Relaxed point defects in GeI2Bi2 (R-3m)

Each is one defect in a periodic cell, named by the atoms that it adds and removes. Nearby atoms may have rearranged, and its site needn't be the most stable one. Unless it was free, the lattice is the bulk crystal's, which may come from another functional.

One interstitial I atom (Bi20Ge10I21, charge -1), loosely relaxed in r2SCAN+rVV10:
51
Lattice="-10.7232 3.7146 0 -2.1446 6.191 -11.5869 -2.1446 -8.6675 -11.5869" pbc="T T T"
I -12.854 0.082 -21.562
I -8.65 -0.06 -21.523
Bi -10.818 -1.271 -18.397
Bi -6.414 -1.136 -18.376
Bi -12.869 2.598 -18.352
Bi -8.487 2.539 -18.104
Bi -8.577 -2.51 -16.791
Bi -4.28 -2.457 -16.688
Bi -10.787 1.196 -16.683
Bi -12.763 -2.195 -16.279
Bi -6.583 1.027 -16.292
Bi -12.768 4.774 -16.274
I -6.461 -3.669 -13.459
I -8.752 -0.036 -13.534
I -6.517 3.724 -13.478
I -12.715 7.49 -13.494
I -10.703 -3.761 -13.424
I -4.279 -0.042 -13.311
I -12.917 0.11 -13.168
I -10.806 3.612 -13.136
Ge -6.493 -1.25 -11.786
Ge -4.321 2.52 -11.821
Ge -10.713 6.245 -11.776
Ge -4.325 -4.96 -11.721
Ge -12.86 -4.875 -11.668
Ge -8.578 -4.948 -11.673
Ge -10.684 -1.253 -11.726
Ge -8.539 2.414 -11.716
Ge -6.485 6.153 -11.647
Ge -2.178 -1.223 -11
I -2.173 1.722 -10.114
I -8.605 -2.569 -9.961
I -4.717 -2.604 -10.034
I -10.242 0.925 -9.957
I -6.235 1.257 -9.998
I -8.563 4.855 -9.953
I -4.276 4.995 -9.971
I -2.205 -6.154 -9.94
I -2.083 -1.18 -8.293
Bi -6.402 3.619 -6.814
Bi -2.043 3.627 -6.644
Bi -8.617 -0.008 -6.475
Bi -2.177 -3.82 -6.161
Bi -4.44 -0.036 -6.159
Bi -10.601 3.833 -6.133
Bi -4.302 2.684 -4.854
Bi -8.291 2.457 -4.754
Bi -6.667 -1.344 -4.592
Bi -2.133 -1.242 -4.538
I -6.322 1.223 -1.816
I -2.148 1.251 -1.816

One interstitial I atom (Bi20Ge10I21, charge -3), loosely relaxed in r2SCAN+rVV10:
51
Lattice="-10.7232 3.7146 0 -2.1446 6.191 -11.5869 -2.1446 -8.6675 -11.5869" pbc="T T T"
Ge -4.354 -2.33 -23.005
I -8.707 -0.083 -21.333
I -12.928 0.104 -21.227
Bi -10.767 -1.368 -18.111
Bi -6.632 -1.306 -18.085
Bi -8.913 2.378 -18.131
Bi -12.941 2.344 -18.012
Bi -6.597 1.254 -16.515
Bi -12.869 4.869 -16.383
Bi -8.701 -2.614 -16.301
Bi -4.458 -2.509 -16.347
Bi -10.855 1.012 -16.246
I -2.712 -4.69 -13.887
Ge -12.195 1.546 -13.736
I -4.517 0.401 -13.521
I -6.393 3.843 -13.308
I -10.797 -3.883 -13.218
I -8.354 0.035 -13.211
I -12.804 7.436 -13.211
I -6.539 -3.673 -13.115
I -10.5 3.95 -13.105
Ge -11.042 -0.179 -12.207
Ge -4.294 2.465 -11.685
Ge -8.708 -4.909 -11.499
Ge -8.476 2.615 -11.415
Ge -6.454 6.234 -11.406
Ge -10.822 6.291 -11.368
Ge -4.125 -4.528 -11.27
I -2.922 -2.062 -11.296
Ge -6.6 -1.322 -11.307
I -8.786 -2.397 -9.945
I -10.304 1.272 -9.793
I -6.308 1.292 -9.755
I -2.169 1.412 -9.831
I -2.221 -6.165 -9.737
I -4.374 5.035 -9.704
I -8.628 4.942 -9.62
I -5.017 -2.841 -8.92
Bi -10.905 3.455 -6.952
Bi -8.647 -0.128 -6.651
Bi -2.153 -3.879 -6.608
Bi -4.335 -0.05 -6.578
Bi -2.334 3.725 -6.572
Bi -6.449 3.638 -6.507
Bi -10.887 5.853 -5.166
Bi -2.147 -1.364 -4.955
Bi -8.791 2.408 -5.043
Bi -6.511 -1.297 -4.873
Bi -4.329 2.362 -4.758
I -6.445 1.298 -1.646
I -2.28 1.019 -1.54

Bi in place of one Ge atom (Bi21Ge9I20, charge -1), relaxed in r2SCAN+rVV10:
50
Lattice="-10.7232 3.7146 0 -2.1446 6.191 -11.5869 -2.1446 -8.6675 -11.5869" pbc="T T T"
I -8.418 -0.136 -21.583
I -12.543 -0.132 -21.28
Bi -6.463 -1.294 -18.106
Bi -8.643 2.382 -18.104
Bi -10.695 -1.155 -18.048
Bi -12.805 2.446 -17.98
Bi -12.919 -2.492 -16.491
Bi -8.617 -2.62 -16.436
Bi -4.312 -2.56 -16.398
Bi -6.433 1.201 -16.429
Bi -12.87 5.033 -16.419
Bi -10.701 1.228 -16.209
I -6.475 3.642 -13.415
I -6.464 -3.685 -13.326
I -8.549 -0.047 -13.277
I -4.236 -0.03 -13.341
I -10.728 3.773 -13.311
I -10.716 -3.636 -13.189
I -12.709 -0.107 -13.226
I -12.948 7.573 -13.232
Ge -3.957 -5.772 -11.836
Ge -6.587 6.178 -11.811
Ge -6.295 -1.41 -11.608
Ge -2.179 -1.283 -11.582
Ge -8.592 2.498 -11.632
Ge -4.308 2.486 -11.633
Ge -8.465 -4.983 -11.53
Ge -10.55 -1.164 -11.482
Ge -10.803 6.323 -11.545
Bi -2.345 -8.1 -11.267
I -8.627 4.96 -9.977
I -4.234 -2.511 -9.926
I -6.477 1.266 -9.905
I -2.23 1.26 -9.884
I -4.51 4.947 -9.9
I -8.392 -2.535 -9.816
I -10.682 1.347 -9.837
I -1.752 -5.938 -9.308
Bi -4.331 -0.011 -6.864
Bi -6.541 3.855 -6.922
Bi -10.741 3.8 -6.752
Bi -8.636 -0.039 -6.706
Bi -2.1 3.784 -6.72
Bi -2.18 -3.75 -6.605
Bi -4.428 2.527 -5.233
Bi -2.182 -1.174 -5.076
Bi -8.561 2.52 -5.111
Bi -6.412 -1.183 -5.016
I -2.692 1.191 -2.316
I -6.624 1.276 -1.771

Bi in place of one Ge atom (Bi21Ge9I20, charge -3), relaxed in r2SCAN+rVV10:
50
Lattice="-10.7232 3.7146 0 -2.1446 6.191 -11.5869 -2.1446 -8.6675 -11.5869" pbc="T T T"
I -13.001 0.141 -21.599
I -8.619 -0.183 -21.435
Bi -6.377 -1.157 -18.553
Bi -10.779 -1.162 -18.375
Bi -12.786 2.513 -18.354
Bi -8.539 2.562 -18.217
Bi -8.505 -2.377 -16.785
Bi -4.309 -2.415 -16.738
Bi -6.412 1.149 -16.609
Bi -10.705 1.243 -16.566
Bi -12.953 -2.337 -16.532
Bi -12.865 4.882 -16.506
I -10.14 -3.399 -13.413
I -6.51 3.54 -13.28
I -12.96 6.986 -13.291
I -6.302 -3.701 -13.202
I -4.249 -0.162 -13.228
I -12.613 0.122 -13.204
I -8.471 0.094 -13.144
I -10.675 3.676 -13.138
Ge -3.478 -5.808 -12.09
Ge -8.515 -5.055 -11.508
Ge -6.265 -1.437 -11.505
Ge -4.358 2.473 -11.499
Ge -2.171 -1.268 -11.429
Ge -10.558 -1.237 -11.384
Ge -8.568 2.451 -11.419
Ge -6.672 6.055 -11.361
Ge -10.926 6.267 -11.386
I -4.339 5.012 -10.059
I -4.22 -2.533 -9.793
I -1.881 -6.049 -9.664
I -8.456 -2.546 -9.741
I -6.445 1.197 -9.703
I -10.666 1.25 -9.693
I -2.332 1.269 -9.681
I -8.843 4.906 -9.562
Bi -2.156 3.801 -6.886
Bi -6.503 3.735 -6.796
Bi -2.106 -3.627 -6.58
Bi -8.55 0.056 -6.517
Bi -10.825 3.75 -6.519
Bi -4.248 -0.032 -6.448
Bi -4.293 2.662 -5.06
Bi -8.569 2.602 -4.872
Bi -6.452 -1.241 -4.771
Bi -2.113 -1.276 -4.698
I -3.215 1.055 -2.009
Bi -10.93 4.532 -1.907
I -6.795 1.222 -1.603

Bi in place of one Ge atom (Bi21Ge9I20, charge -5), loosely relaxed in r2SCAN+rVV10:
50
Lattice="-10.7232 3.7146 0 -2.1446 6.191 -11.5869 -2.1446 -8.6675 -11.5869" pbc="T T T"
I -8.479 0.01 -21.592
I -12.741 -0.283 -21.066
Bi -6.544 -1.16 -18.353
Bi -10.623 -1.273 -18.229
Bi -12.69 2.353 -18.136
Bi -8.462 2.425 -18.14
Bi -4.394 -2.531 -16.68
Bi -13.046 -2.404 -16.732
Bi -8.491 -2.58 -16.48
Bi -10.56 1.112 -16.372
Bi -6.388 1.114 -16.368
Bi -12.811 4.853 -16.422
I -10.8 -3.359 -14.202
I -13.023 0.318 -13.764
I -6.436 3.613 -13.355
I -4.286 0.013 -13.276
I -10.614 3.702 -13.308
I -12.899 7.302 -13.321
I -6.482 -3.604 -13.247
I -8.53 -0.037 -13.173
Bi -12.516 -4.354 -11.711
Ge -2.17 -1.331 -11.687
Ge -6.458 6.528 -11.654
Ge -2.932 -5.434 -11.597
Ge -9.662 -3.969 -11.621
Ge -8.59 2.361 -11.554
Ge -4.322 2.563 -11.589
Ge -11.112 -1.886 -11.542
Ge -6.42 -1.481 -11.53
Ge -10.66 6.292 -11.428
I -4.108 -2.492 -9.905
I -2.222 1.193 -9.858
I -10.724 1.271 -9.881
I -8.614 4.95 -9.852
I -4.396 4.989 -9.946
I -6.434 1.308 -9.771
I -8.157 -2.46 -9.406
I -2.086 -6.448 -9.017
Bi -2.329 3.726 -6.919
Bi -6.535 3.731 -6.773
Bi -8.619 -0.05 -6.653
Bi -10.801 3.65 -6.682
Bi -4.266 -0.088 -6.611
Bi -2.122 -3.766 -6.508
Bi -8.608 2.46 -4.957
Bi -4.385 2.498 -5.043
Bi -6.459 -1.244 -4.883
Bi -2.127 -1.256 -4.8
I -2.613 1.272 -2.148
I -6.631 1.347 -1.624

Bi in place of one Ge atom (Bi21Ge9I20, charge -2, atomic moments summing to 0.7 μB), relaxed in r2SCAN+rVV10:
50
Lattice="-10.7232 3.7146 0 -2.1446 6.191 -11.5869 -2.1446 -8.6675 -11.5869" pbc="T T T"
I -12.967 0.1 -21.545
I -8.644 -0.148 -21.388
Bi -6.348 -1.162 -18.533
Bi -10.73 -1.146 -18.286
Bi -12.789 2.512 -18.316
Bi -8.539 2.548 -18.195
Bi -8.446 -2.412 -16.761
Bi -4.304 -2.409 -16.681
Bi -6.402 1.143 -16.586
Bi -12.923 -2.421 -16.543
Bi -10.705 1.277 -16.507
Bi -12.881 4.903 -16.482
I -10.128 -3.396 -13.433
I -12.974 7.128 -13.254
I -6.305 -3.708 -13.191
I -4.246 -0.127 -13.203
I -12.651 0.094 -13.214
I -8.481 0.09 -13.171
I -6.518 3.558 -13.215
I -10.713 3.676 -13.14
Ge -3.512 -5.702 -12.04
Ge -8.514 -5.072 -11.467
Ge -6.269 -1.435 -11.495
Ge -4.353 2.477 -11.478
Ge -2.187 -1.256 -11.404
Ge -10.521 -1.234 -11.408
Ge -8.585 2.426 -11.427
Ge -6.649 6.069 -11.367
Ge -10.928 6.272 -11.415
I -4.34 5.019 -10.005
I -4.242 -2.546 -9.783
I -1.897 -6.127 -9.749
I -8.475 -2.532 -9.739
I -10.688 1.224 -9.682
I -6.461 1.198 -9.715
I -2.3 1.243 -9.675
I -8.777 4.937 -9.65
Bi -6.536 3.755 -6.844
Bi -2.165 3.78 -6.794
Bi -2.117 -3.687 -6.63
Bi -10.763 3.711 -6.595
Bi -8.533 0.025 -6.495
Bi -4.303 -0.022 -6.539
Bi -4.381 2.635 -5.085
Bi -8.545 2.588 -4.884
Bi -2.129 -1.273 -4.837
Bi -6.412 -1.25 -4.756
I -3.223 1.037 -2.114
Bi -10.945 4.627 -2.012
I -6.773 1.215 -1.589

Bi in place of one I atom (Bi21Ge10I19, charge -2), loosely relaxed in r2SCAN+rVV10:
50
Lattice="-10.7232 3.7146 0 -2.1446 6.191 -11.5869 -2.1446 -8.6675 -11.5869" pbc="T T T"
I -12.864 0.019 -21.458
I -8.629 -0.064 -21.442
Bi -8.608 2.423 -18.328
Bi -12.91 2.454 -18.262
Bi -10.732 -1.256 -18.169
Bi -6.447 -1.299 -18.195
Bi -6.416 1.253 -16.601
Bi -12.854 4.943 -16.57
Bi -12.886 -2.507 -16.459
Bi -4.281 -2.484 -16.455
Bi -10.748 1.27 -16.523
Bi -8.587 -2.48 -16.423
I -8.721 0.063 -13.36
I -10.717 -3.724 -13.328
I -6.43 -3.732 -13.266
I -12.927 -0.032 -13.259
I -4.299 -0.013 -13.304
I -6.409 3.664 -13.34
I -10.606 3.8 -13.348
I -12.851 7.374 -13.341
Ge -10.724 -1.176 -11.655
Ge -8.637 2.457 -11.681
Ge -6.37 6.188 -11.653
Ge -8.559 -4.937 -11.575
Ge -4.294 2.387 -11.628
Ge -10.689 6.121 -11.619
Ge -4.298 -4.704 -11.297
Ge -6.183 -1.399 -11.308
Ge -2.419 -1.386 -11.316
I -2.147 -6.255 -9.873
I -8.612 -2.49 -9.859
I -10.696 1.225 -9.879
I -6.411 1.275 -9.865
I -2.115 1.258 -9.867
I -4.277 4.946 -9.895
I -8.572 4.95 -9.881
Bi -4.289 -2.485 -9.535
Bi -2.109 -3.769 -6.781
Bi -4.258 0.074 -6.799
Bi -8.571 0.006 -6.719
Bi -10.681 3.734 -6.667
Bi -6.427 3.744 -6.6
Bi -2.138 3.724 -6.603
Bi -2.173 -1.282 -5.082
Bi -6.364 -1.249 -5.085
Bi -8.578 2.432 -4.934
Bi -4.285 2.44 -4.915
I -2.141 1.089 -1.781
I -6.404 1.243 -1.741
Ge -0.04 0.011 -0.044

Ge in place of one I atom (Bi20Ge11I19, charge -3), loosely relaxed in r2SCAN+rVV10:
50
Lattice="-10.7232 3.7146 0 -2.1446 6.191 -11.5869 -2.1446 -8.6675 -11.5869" pbc="T T T"
I -12.892 -0.026 -21.471
I -8.694 -0.101 -21.397
Bi -8.582 2.396 -18.41
Bi -12.927 2.401 -18.233
Bi -10.73 -1.259 -18.063
Bi -6.427 -1.325 -18.126
Bi -6.375 1.297 -16.651
Bi -12.901 5.002 -16.721
Bi -10.694 1.315 -16.506
Bi -12.899 -2.533 -16.39
Bi -4.274 -2.485 -16.356
Bi -8.57 -2.485 -16.343
I -6.444 3.723 -13.403
I -10.691 3.796 -13.411
I -12.883 7.434 -13.418
I -10.737 -3.735 -13.307
I -8.661 0.05 -13.32
I -4.332 0.074 -13.339
I -6.461 -3.749 -13.244
I -12.876 -0.035 -13.24
Ge -4.323 2.417 -11.651
Ge -8.672 2.485 -11.747
Ge -10.743 6.133 -11.686
Ge -6.404 6.231 -11.668
Ge -10.73 -1.163 -11.609
Ge -8.554 -4.945 -11.529
Ge -5.972 -1.495 -11.151
Ge -2.671 -1.478 -11.192
Ge -4.321 -4.391 -11.147
I -10.646 1.242 -9.879
I -6.419 1.42 -9.888
I -2.132 1.393 -9.882
I -8.634 4.993 -9.926
I -4.32 5.012 -9.874
I -2.123 -6.291 -9.845
I -8.659 -2.581 -9.797
Ge -4.297 -2.426 -9.598
Bi -2.174 -3.73 -6.959
Bi -4.267 0.059 -6.957
Bi -8.554 0.015 -6.837
Bi -10.664 3.786 -6.691
Bi -6.437 3.801 -6.592
Bi -2.109 3.753 -6.546
Bi -6.354 -1.257 -5.196
Bi -2.196 -1.281 -5.2
Bi -8.579 2.404 -4.997
Bi -4.305 2.381 -4.991
I -2.178 1.132 -1.758
I -6.416 1.231 -1.794
Ge -0.078 0.038 -0.033

I in place of one Bi atom (Bi19Ge10I21, charge +2), relaxed in r2SCAN+rVV10:
50
Lattice="-10.7232 3.7146 0 -2.1446 6.191 -11.5869 -2.1446 -8.6675 -11.5869" pbc="T T T"
Ge -4.298 -2.493 -23.111
I -12.871 0.006 -21.401
I -8.591 0.027 -21.429
Bi -6.814 -1.068 -18.372
Bi -12.537 2.637 -18.391
Bi -8.63 2.576 -18.276
Bi -10.73 -1.222 -18.158
I -4.321 -2.418 -17.135
Bi -6.496 1.274 -16.525
Bi -12.854 4.962 -16.531
Bi -8.57 -2.491 -16.42
Bi -10.705 1.281 -16.447
Bi -12.793 -2.505 -16.311
I -4.313 -0.005 -13.361
I -10.709 -3.718 -13.266
I -6.409 -3.698 -13.296
I -12.898 0.011 -13.33
I -8.604 0.012 -13.289
I -10.719 3.734 -13.29
I -6.469 3.74 -13.292
I -12.85 7.426 -13.283
Ge -8.602 -4.931 -11.562
Ge -4.284 -4.944 -11.576
Ge -10.743 -1.213 -11.592
Ge -6.396 -1.214 -11.611
Ge -12.871 2.489 -11.619
Ge -8.58 2.484 -11.551
Ge -4.294 2.483 -11.61
Ge -10.727 6.177 -11.562
Ge -6.449 6.179 -11.551
I -8.588 -2.447 -9.879
I -4.293 -2.45 -9.871
I -6.424 1.247 -9.859
I -2.168 1.229 -9.908
I -10.761 1.273 -9.868
I -2.157 -6.201 -9.827
I -4.262 4.933 -9.828
I -8.57 4.951 -9.818
Bi -2.165 -3.705 -6.674
Bi -8.62 0.07 -6.737
Bi -4.218 0.022 -6.589
Bi -2.125 3.233 -6.579
Bi -6.371 3.707 -6.589
Bi -10.826 3.753 -6.597
Bi -6.499 -1.149 -4.939
Bi -8.597 2.494 -4.923
Bi -2.154 -1.314 -4.829
Bi -4.331 2.436 -4.725
I -6.438 1.242 -1.674
I -2.136 1.221 -1.673

I in place of one Bi atom (Bi19Ge10I21, charge -2), relaxed in r2SCAN+rVV10:
50
Lattice="-10.7232 3.7146 0 -2.1446 6.191 -11.5869 -2.1446 -8.6675 -11.5869" pbc="T T T"
I -8.619 -0.064 -21.511
I -12.873 -0.162 -21.441
Bi -12.618 2.245 -18.667
Bi -6.921 -1.233 -18.412
Bi -4.156 -3.88 -18.324
Bi -10.4 -1.358 -18.083
Bi -8.545 2.493 -18.092
Bi -13.13 -2.255 -16.787
Bi -12.935 4.576 -16.752
Bi -6.381 1.07 -16.565
Bi -10.778 1.195 -16.54
Bi -8.403 -2.639 -16.243
I -4.334 -2.617 -15.729
I -6.471 3.692 -13.405
I -12.89 7.376 -13.378
I -10.782 -3.659 -13.294
I -8.611 -0.041 -13.251
I -10.756 3.651 -13.343
I -6.508 -3.762 -13.164
I -4.258 0.032 -13.226
I -12.745 -0.068 -13.143
Ge -10.75 6.231 -11.667
Ge -6.489 6.194 -11.703
Ge -8.544 -4.981 -11.577
Ge -12.849 2.482 -11.562
Ge -8.575 2.483 -11.608
Ge -4.308 2.479 -11.635
Ge -4.295 -5.04 -11.54
Ge -10.696 -1.263 -11.506
Ge -6.481 -1.303 -11.446
I -6.455 1.289 -9.855
I -2.147 1.331 -9.905
I -8.53 4.983 -9.943
I -4.363 4.991 -9.925
I -2.205 -6.32 -9.829
I -4.294 -2.508 -9.829
I -10.683 1.299 -9.83
I -8.482 -2.533 -9.745
Bi -2.159 -3.869 -6.781
Bi -10.741 3.864 -6.805
Bi -4.233 0.093 -6.712
Bi -8.676 0.017 -6.62
Bi -6.365 3.647 -6.458
Bi -2.079 -1.317 -5.138
Bi -3.894 2.586 -5.054
Bi -6.411 -1.067 -4.946
Bi -8.746 2.543 -4.926
I -2.07 1.225 -1.785
I -6.437 1.324 -1.842
Ge -0.066 -0.012 -0.062

I in place of one Bi atom (Bi19Ge10I21, charge -4), relaxed in r2SCAN+rVV10:
50
Lattice="-10.7232 3.7146 0 -2.1446 6.191 -11.5869 -2.1446 -8.6675 -11.5869" pbc="T T T"
I -8.501 0.061 -21.578
I -12.942 -0.122 -21.498
Bi -6.465 -1.287 -18.478
Bi -10.618 -1.244 -18.39
Bi -8.405 2.432 -18.261
Bi -13.109 2.296 -18.201
Bi -13.03 -2.296 -16.847
Bi -10.664 1.229 -16.685
Bi -8.477 -2.396 -16.574
Bi -6.321 1.028 -16.583
Bi -12.876 4.895 -16.602
I -3.758 -2.404 -15.778
I -6.245 -3.743 -13.668
I -10.749 3.648 -13.382
I -8.647 -0.049 -13.282
I -6.428 3.647 -13.346
I -12.901 7.404 -13.321
I -10.638 -3.656 -13.222
I -4.229 0.182 -13.227
I -12.605 -0.194 -13.138
Ge -6.786 -1.895 -11.706
Ge -10.684 6.237 -11.651
Ge -6.463 6.353 -11.718
Ge -4.226 -4.96 -11.644
Ge -2.21 -1.063 -11.626
Ge -8.558 2.403 -11.582
Ge -12.825 9.823 -11.589
Ge -4.38 2.4 -11.516
Ge -8.255 -4.087 -11.367
Ge -10.737 -1.265 -11.392
I -2.251 -6.212 -9.852
I -4.333 -2.554 -9.94
I -8.534 4.999 -9.946
I -4.365 5.101 -9.942
I -2.18 1.213 -9.77
I -10.696 1.306 -9.821
I -6.498 1.29 -9.842
I -9.1 -2.748 -8.987
Bi -2.3 3.694 -7.13
Bi -2.14 -3.712 -6.703
Bi -4.34 0.026 -6.65
Bi -10.678 3.729 -6.696
Bi -8.526 0.075 -6.554
Bi -6.506 3.717 -6.557
Bi -4.15 2.569 -5.058
Bi -2.135 -1.218 -5.007
Bi -6.41 -1.298 -4.877
Bi -8.639 2.529 -4.779
I -6.537 1.2 -1.794
I -2.09 1.215 -1.827

I in place of one Bi atom (Bi19Ge10I21, charge +1, atomic moments summing to 0.7 μB), relaxed in r2SCAN+rVV10:
50
Lattice="-10.7232 3.7146 0 -2.1446 6.191 -11.5869 -2.1446 -8.6675 -11.5869" pbc="T T T"
Ge -4.284 -2.477 -23.114
I -8.611 0.078 -21.502
I -12.821 0.052 -21.403
Bi -7.117 -1.042 -18.281
Bi -12.257 2.693 -18.344
Bi -8.626 2.503 -18.079
Bi -10.71 -1.215 -17.975
I -4.324 -2.432 -17.8
Bi -6.386 1.224 -16.471
Bi -12.906 4.942 -16.49
Bi -12.907 -2.563 -16.333
Bi -8.623 -2.551 -16.207
Bi -10.706 1.265 -16.24
I -12.902 0.009 -13.352
I -4.263 0.009 -13.359
I -10.758 -3.698 -13.279
I -6.356 -3.683 -13.344
I -8.571 0.053 -13.288
I -6.445 3.746 -13.288
I -10.701 3.781 -13.275
I -12.862 7.433 -13.273
Ge -8.578 -4.913 -11.602
Ge -4.278 -4.941 -11.601
Ge -10.731 -1.207 -11.604
Ge -6.391 -1.209 -11.635
Ge -2.155 -1.22 -11.627
Ge -4.295 2.497 -11.593
Ge -10.72 6.219 -11.552
Ge -6.433 6.203 -11.559
Ge -8.567 2.52 -11.529
I -4.295 -2.454 -9.876
I -8.531 -2.416 -9.949
I -2.16 1.218 -9.911
I -10.733 1.269 -9.869
I -6.43 1.258 -9.852
I -2.141 -6.196 -9.848
I -4.29 4.949 -9.827
I -8.561 4.986 -9.807
Bi -2.152 -3.806 -6.74
Bi -2.209 3.166 -6.653
Bi -8.614 0.022 -6.614
Bi -4.292 0.017 -6.642
Bi -10.75 3.731 -6.645
Bi -6.442 3.738 -6.486
Bi -2.159 -1.346 -4.993
Bi -6.439 -1.142 -4.86
Bi -8.661 2.481 -4.857
Bi -4.366 2.393 -4.731
I -2.139 1.213 -1.686
I -6.457 1.254 -1.688

I in place of one Bi atom (Bi19Ge10I21, charge -3, atomic moments summing to 0.7 μB), relaxed in r2SCAN+rVV10:
50
Lattice="-10.7232 3.7146 0 -2.1446 6.191 -11.5869 -2.1446 -8.6675 -11.5869" pbc="T T T"
I -8.507 0.038 -21.565
I -12.976 -0.094 -21.493
Bi -6.484 -1.449 -18.476
Bi -10.737 -1.228 -18.378
Bi -8.364 2.38 -18.3
Bi -13.009 2.369 -18.225
Bi -13.104 -2.279 -16.788
Bi -10.632 1.248 -16.68
Bi -8.594 -2.393 -16.573
Bi -6.269 0.948 -16.635
Bi -12.862 4.939 -16.612
I -3.687 -2.369 -15.828
I -6.182 -3.72 -13.699
I -6.413 3.614 -13.365
I -8.625 -0.037 -13.251
I -10.731 3.657 -13.346
I -12.875 7.428 -13.328
I -10.628 -3.598 -13.215
I -4.182 0.142 -13.237
I -12.612 -0.125 -13.112
Ge -6.457 6.315 -11.751
Ge -6.755 -1.906 -11.708
Ge -10.654 6.232 -11.671
Ge -4.238 -4.976 -11.636
Ge -2.195 -1.092 -11.587
Ge -8.523 2.405 -11.556
Ge -12.797 9.81 -11.585
Ge -4.366 2.393 -11.545
Ge -8.234 -4.091 -11.382
Ge -10.732 -1.243 -11.381
I -4.371 5.068 -9.976
I -4.334 -2.559 -9.925
I -8.534 5.017 -9.935
I -2.239 -6.227 -9.842
I -2.151 1.215 -9.813
I -10.647 1.314 -9.782
I -6.453 1.306 -9.833
I -9.019 -2.683 -9.03
Bi -2.447 3.759 -7.018
Bi -2.131 -3.718 -6.753
Bi -4.35 0.018 -6.683
Bi -10.739 3.736 -6.654
Bi -8.505 0.095 -6.56
Bi -6.592 3.714 -6.562
Bi -2.196 -1.258 -4.995
Bi -4.288 2.534 -5.007
Bi -6.386 -1.343 -4.915
Bi -8.695 2.534 -4.755
I -2.124 1.24 -1.851
I -6.515 1.217 -1.79

I in place of one Ge atom (Bi20Ge9I21, charge -3), relaxed in r2SCAN+rVV10:
50
Lattice="-10.7232 3.7146 0 -2.1446 6.191 -11.5869 -2.1446 -8.6675 -11.5869" pbc="T T T"
I -8.685 0.046 -21.527
I -12.708 -0.299 -21.153
Bi -6.263 -1.106 -18.849
Bi -12.753 2.448 -18.374
Bi -8.623 2.526 -18.341
Bi -10.751 -1.333 -18.207
Bi -8.21 -2.487 -16.979
Bi -4.374 -2.353 -16.808
Bi -6.435 1.118 -16.793
Bi -10.666 1.191 -16.562
Bi -12.869 4.824 -16.505
Bi -12.867 -2.44 -16.31
I -9.757 -3.024 -14.193
I -6.275 -3.7 -13.264
I -4.334 -0.059 -13.272
I -12.936 0.035 -13.339
I -8.46 0.223 -13.287
I -6.419 3.693 -13.261
I -10.747 3.597 -13.216
I -12.902 7.07 -13.249
I -12.146 -4.391 -12.11
Ge -9.411 -4.846 -11.892
Ge -11.115 -1.802 -11.77
Ge -6.491 -1.232 -11.646
Ge -4.43 -4.972 -11.543
Ge -2.128 -1.314 -11.5
Ge -8.596 2.412 -11.491
Ge -4.272 2.503 -11.543
Ge -6.446 6.217 -11.513
Ge -10.745 6.15 -11.354
I -8.768 -2.576 -10.029
I -4.308 4.97 -9.951
I -4.384 -2.447 -9.817
I -6.502 1.121 -9.773
I -10.705 1.287 -9.837
I -2.247 1.157 -9.73
I -8.586 4.914 -9.71
I -2.128 -5.704 -9.467
Bi -6.415 3.549 -6.843
Bi -2.152 3.617 -6.58
Bi -2.049 -3.528 -6.532
Bi -8.57 -0.004 -6.545
Bi -10.813 3.722 -6.395
Bi -4.211 -0.099 -6.333
Bi -8.496 2.519 -4.871
Bi -6.496 -1.367 -4.809
Bi -4.393 2.525 -4.845
Bi -2.082 -1.274 -4.52
I -2.563 1.353 -1.789
I -6.68 1.108 -1.674

I in place of one Ge atom (Bi20Ge9I21, charge -5), loosely relaxed in r2SCAN+rVV10:
50
Lattice="-10.7232 3.7146 0 -2.1446 6.191 -11.5869 -2.1446 -8.6675 -11.5869" pbc="T T T"
I -8.41 -0.177 -21.471
I -13.046 -0.05 -21.355
Bi -6.197 -1.09 -18.647
Bi -10.792 -1.198 -18.232
Bi -8.453 2.377 -18.151
Bi -12.738 2.451 -18.219
Bi -8.322 -2.386 -16.904
Bi -4.326 -2.453 -16.659
Bi -6.305 1.05 -16.488
Bi -12.756 4.937 -16.489
Bi -10.638 1.191 -16.413
Bi -12.861 -2.406 -16.339
I -10.044 -3.493 -14.332
I -6.479 3.613 -13.363
I -12.931 0.052 -13.32
I -10.714 3.599 -13.263
I -12.953 7.152 -13.324
I -4.294 -0.079 -13.234
I -6.376 -3.548 -13.092
I -8.523 -0.016 -13.103
I -12.961 -4.077 -12.334
Ge -10.785 -2.534 -11.761
Ge -3.771 -5.59 -11.6
Ge -6.626 6.294 -11.618
Ge -6.361 -1.377 -11.48
Ge -2.174 -1.41 -11.526
Ge -8.631 2.339 -11.525
Ge -4.338 2.51 -11.527
Ge -10.852 6.251 -11.48
Ge -9.193 -4.494 -11.273
I -4.421 4.91 -9.94
I -4.184 -2.546 -9.787
I -10.696 1.356 -9.793
I -8.696 5.036 -9.816
I -2.342 1.209 -9.747
I -6.465 1.295 -9.717
I -8.243 -2.528 -9.453
I -1.829 -5.785 -9.312
Bi -6.559 3.813 -7.033
Bi -8.542 -0.013 -6.727
Bi -2.056 3.684 -6.713
Bi -4.198 -0.075 -6.522
Bi -2.089 -3.533 -6.417
Bi -10.78 3.748 -6.418
Bi -4.474 2.644 -5.197
Bi -8.42 2.484 -4.994
Bi -6.456 -1.275 -4.911
Bi -2.133 -1.138 -4.552
I -3.163 1.597 -2.186
I -6.781 1.137 -1.613
